Relaxed structures: R3m InSe(0001) on Fd-3m C(110)

5 cells of InSe(0001) on 8 of C(110), with [10-10] along [001]; the film is strained by +2.2% and +0.1% in the plane and −0.7% along its normal. The learned potential PET-MAD placed the film on the substrate, for up to three pairs of terminations. DFT then relaxed up to 6 Å on each side of the interface, with the rest of the substrate held and the rest of the film rigid, and the same atoms of each slab alone.

The strained slab of R3m InSe(0001) alone (30 In and 30 Se atoms), relaxed in r2SCAN+rVV10:
60
Lattice="0 7.1176 0 -10.0658 -3.5588 0 0 0 35.84" pbc="T T F"
Se -7.043 0.323 6.901
Se -3.018 0.32 6.902
Se -9.059 3.881 6.902
Se -5.032 3.88 6.901
Se -1.006 3.881 6.902
In -9.057 -0.879 8.149
In -5.032 -0.882 8.15
In -7.045 2.679 8.15
In -3.02 2.678 8.15
In -1.004 6.237 8.15
In -9.063 -0.888 10.945
In -5.037 -0.888 10.946
In -7.051 2.67 10.946
In -3.024 2.67 10.946
In -1.011 6.229 10.946
Se -7.051 0.316 12.188
Se -3.024 0.316 12.188
Se -9.064 3.874 12.188
Se -5.038 3.874 12.188
Se -1.011 3.875 12.188
Se -7.051 -2.053 15.279
Se -9.064 1.506 15.279
Se -5.038 1.506 15.279
Se -1.011 1.506 15.279
Se -3.025 5.064 15.279
In -7.051 0.303 16.524
In -3.025 0.303 16.524
In -9.064 3.862 16.524
In -5.038 3.862 16.524
In -1.011 3.862 16.524
In -7.051 0.3 19.316
In -3.024 0.3 19.316
In -9.064 3.859 19.316
In -5.037 3.859 19.316
In -1.011 3.859 19.316
Se -7.051 -2.057 20.561
Se -9.064 1.502 20.561
Se -5.038 1.502 20.561
Se -1.011 1.502 20.561
Se -3.024 5.061 20.561
Se -9.064 -0.867 23.652
Se -5.038 -0.867 23.652
Se -7.051 2.692 23.652
Se -3.025 2.692 23.652
Se -1.011 6.251 23.652
In -7.051 -2.069 24.897
In -9.064 1.49 24.897
In -5.038 1.489 24.897
In -1.011 1.489 24.897
In -3.025 5.048 24.897
In -7.047 -2.062 27.691
In -9.06 1.496 27.691
In -5.033 1.496 27.691
In -1.007 1.496 27.691
In -3.02 5.055 27.691
Se -9.06 -0.86 28.939
Se -5.033 -0.86 28.939
Se -7.046 2.699 28.939
Se -3.02 2.699 28.939
Se -1.007 6.258 28.939
